Relaxed structures: Fm-3m LiF(100) on P4/nmm SnO(001)

2 cells of LiF(100) on 1 of SnO(001), with [010] along [100]; the film is strained by −4.3% and −4.3% in the plane and +3.4% along its normal. The learned potential PET-MAD placed the film on the substrate, for up to three pairs of terminations. DFT then relaxed up to 6 Å on each side of the interface, with the rest of the substrate held and the rest of the film rigid, and the same atoms of each slab alone.

The interface (18 F, 18 Li, 10 O and 10 Sn atoms), relaxed in r2SCAN+rVV10:
56
Lattice="3.7972 0 0 0 3.7972 0 0 0 56" pbc="T T F"
Sn 3.792 1.901 7.309
O 3.792 0.004 8.471
O 1.893 1.902 8.471
Sn 1.894 0.003 9.624
Sn 0 1.899 12.215
O 0 0 13.367
O 1.899 1.899 13.367
Sn 1.899 0 14.518
Sn 0 1.899 16.986
O 0 0 18.137
O 1.899 1.899 18.137
Sn 1.899 0 19.289
Sn 0 1.899 21.756
O 0 0 22.908
O 1.899 1.899 22.908
Sn 1.899 0 24.06
Sn 0.007 1.898 26.575
O 1.906 1.902 27.727
O 0.004 3.796 27.727
Sn 1.904 0.002 28.882
F 0.047 0.005 32.215
Li 1.946 0.004 32.246
F 1.947 1.903 32.214
Li 0.048 1.903 32.289
Li 0.049 0.005 34.277
F 1.947 0.005 34.285
F 0.049 1.903 34.288
Li 1.947 1.904 34.28
F 0.049 0.005 36.339
Li 1.948 0.005 36.339
Li 0.048 1.904 36.342
F 1.948 1.904 36.339
Li 0.05 0.005 38.392
F 1.948 0.005 38.392
F 0.05 1.904 38.392
Li 1.948 1.904 38.392
F 0.05 0.005 40.443
Li 1.948 0.005 40.443
Li 0.05 1.904 40.443
F 1.948 1.904 40.443
Li 0.05 0.005 42.493
F 1.948 0.005 42.493
F 0.05 1.904 42.493
Li 1.948 1.904 42.493
F 0.05 0.005 44.544
Li 1.948 0.005 44.544
Li 0.05 1.904 44.544
F 1.948 1.904 44.544
Li 0.052 0.004 46.606
F 1.951 0.005 46.604
F 0.052 1.903 46.604
Li 1.951 1.903 46.606
Li 1.952 0.002 48.605
Li 0.053 1.901 48.605
F 0.053 0.005 48.687
F 1.952 1.904 48.687

The strained slab of Fm-3m LiF(100) alone (18 F and 18 Li atoms), relaxed in r2SCAN+rVV10:
36
Lattice="3.7972 0 0 0 3.7972 0 0 0 30.24" pbc="T T F"
F 0.055 0.003 6.894
F 1.954 1.902 6.894
Li 1.954 0.002 6.952
Li 0.056 1.901 6.952
Li 0.054 0.003 8.956
F 1.953 0.003 8.969
F 0.055 1.902 8.969
Li 1.953 1.901 8.956
F 0.054 0.004 11.018
Li 1.952 0.003 11.019
Li 0.054 1.902 11.019
F 1.952 1.902 11.018
Li 0.053 0.005 13.07
F 1.951 0.005 13.07
F 0.053 1.903 13.07
Li 1.951 1.903 13.07
F 0.053 0.005 15.12
Li 1.951 0.005 15.12
Li 0.053 1.903 15.12
F 1.951 1.903 15.12
Li 0.053 0.005 17.17
F 1.951 0.005 17.17
F 0.053 1.903 17.17
Li 1.951 1.903 17.17
F 0.053 0.005 19.221
Li 1.951 0.005 19.221
Li 0.053 1.903 19.221
F 1.951 1.903 19.221
Li 0.056 0.004 21.283
F 1.954 0.005 21.281
F 0.055 1.903 21.281
Li 1.954 1.902 21.283
Li 1.955 0.002 23.282
Li 0.056 1.901 23.282
F 0.056 0.005 23.364
F 1.955 1.903 23.364
